Relaxed point defects in Mo3Al (Pm-3n)

Each is one defect in a periodic cell, named by the atoms that it adds and removes. Nearby atoms may have rearranged, and its site needn't be the most stable one. Unless it was free, the lattice is the bulk crystal's, which may come from another functional.

One Mo vacancy (Al16Mo47), relaxed in r2SCAN:
63
Lattice="9.8916 0 0 0 9.8916 0 0 0 9.8916" pbc="T T T"
Al 0.047 0 0.05
Al 4.966 0 0.02
Mo 7.434 1.233 -0.001
Mo 2.469 3.708 0.008
Mo 7.414 3.709 0.004
Al 0 4.946 0
Al 4.941 4.946 0
Mo 2.469 6.183 0.008
Mo 7.414 6.182 0.004
Mo 7.434 8.659 -0.001
Mo 4.931 2.474 1.24
Mo 9.855 2.497 1.242
Mo 4.931 7.418 1.24
Mo 9.855 7.394 1.242
Mo 3.631 0 2.473
Mo 6.182 0 2.473
Mo 8.733 0 2.473
Al 2.426 2.423 2.473
Al 7.398 2.453 2.473
Mo 1.234 4.946 2.473
Mo 3.69 4.946 2.473
Mo 6.176 4.946 2.473
Mo 8.65 4.946 2.473
Al 7.398 7.438 2.473
Al 2.426 7.468 2.473
Mo 4.931 2.474 3.706
Mo 9.855 2.497 3.704
Mo 4.931 7.418 3.706
Mo 9.855 7.394 3.704
Al 0.047 0 4.896
Al 4.966 0 4.926
Mo 7.434 1.233 4.947
Mo 2.469 3.708 4.938
Mo 7.414 3.709 4.941
Al 0 4.946 4.946
Al 4.941 4.946 4.946
Mo 2.469 6.183 4.938
Mo 7.414 6.182 4.941
Mo 7.434 8.659 4.947
Mo 2.51 1.231 4.97
Mo 2.51 8.66 4.97
Mo 0.004 2.465 6.181
Mo 4.95 2.469 6.182
Mo 0.004 7.427 6.181
Mo 4.95 7.423 6.182
Mo 1.239 0 7.419
Mo 3.715 0 7.419
Mo 6.188 0 7.419
Mo 8.675 0 7.419
Al 2.473 2.473 7.419
Al 7.423 2.473 7.419
Mo 1.236 4.946 7.419
Mo 3.707 4.946 7.419
Mo 6.182 4.946 7.419
Mo 8.658 4.946 7.419
Al 2.473 7.418 7.419
Al 7.423 7.418 7.419
Mo 0.004 2.465 8.656
Mo 4.95 2.469 8.655
Mo 0.004 7.427 8.656
Mo 4.95 7.423 8.655
Mo 2.51 1.231 9.867
Mo 2.51 8.66 9.867

One Al vacancy (Al15Mo48), relaxed in r2SCAN:
63
Lattice="9.8916 0 0 0 9.8916 0 0 0 9.8916" pbc="T T T"
Al 4.946 0 0
Mo 2.43 1.22 0
Mo 7.461 1.22 0
Mo 2.475 3.704 0
Mo 7.417 3.704 0
Al 0 4.946 0
Al 4.946 4.946 0
Mo 2.475 6.188 0
Mo 7.417 6.188 0
Mo 2.43 8.672 0
Mo 7.461 8.672 0
Mo 0 2.43 1.22
Mo 4.946 2.471 1.234
Mo 4.946 7.42 1.234
Mo 0 7.461 1.22
Mo 1.22 0 2.43
Mo 8.672 0 2.43
Mo 3.704 0 2.475
Mo 6.188 0 2.475
Al 2.47 2.47 2.47
Al 7.422 2.47 2.47
Mo 1.234 4.946 2.471
Mo 3.71 4.946 2.472
Mo 6.182 4.946 2.472
Mo 8.658 4.946 2.471
Al 2.47 7.422 2.47
Al 7.422 7.422 2.47
Mo 0 2.475 3.704
Mo 4.946 2.472 3.71
Mo 0 7.417 3.704
Mo 4.946 7.419 3.71
Al 0 0 4.946
Al 4.946 0 4.946
Mo 2.471 1.234 4.946
Mo 7.42 1.234 4.946
Mo 2.472 3.71 4.946
Mo 7.419 3.71 4.946
Al 0 4.946 4.946
Al 4.946 4.946 4.946
Mo 2.472 6.182 4.946
Mo 7.419 6.182 4.946
Mo 2.471 8.658 4.946
Mo 7.42 8.658 4.946
Mo 0 2.475 6.188
Mo 4.946 2.472 6.182
Mo 0 7.417 6.188
Mo 4.946 7.419 6.182
Mo 3.704 0 7.417
Mo 6.188 0 7.417
Al 2.47 2.47 7.422
Al 7.422 2.47 7.422
Mo 1.234 4.946 7.42
Mo 3.71 4.946 7.419
Mo 6.182 4.946 7.419
Mo 8.658 4.946 7.42
Al 2.47 7.422 7.422
Al 7.422 7.422 7.422
Mo 1.22 0 7.461
Mo 8.672 0 7.461
Mo 0 2.43 8.672
Mo 4.946 2.471 8.658
Mo 4.946 7.42 8.658
Mo 0 7.461 8.672
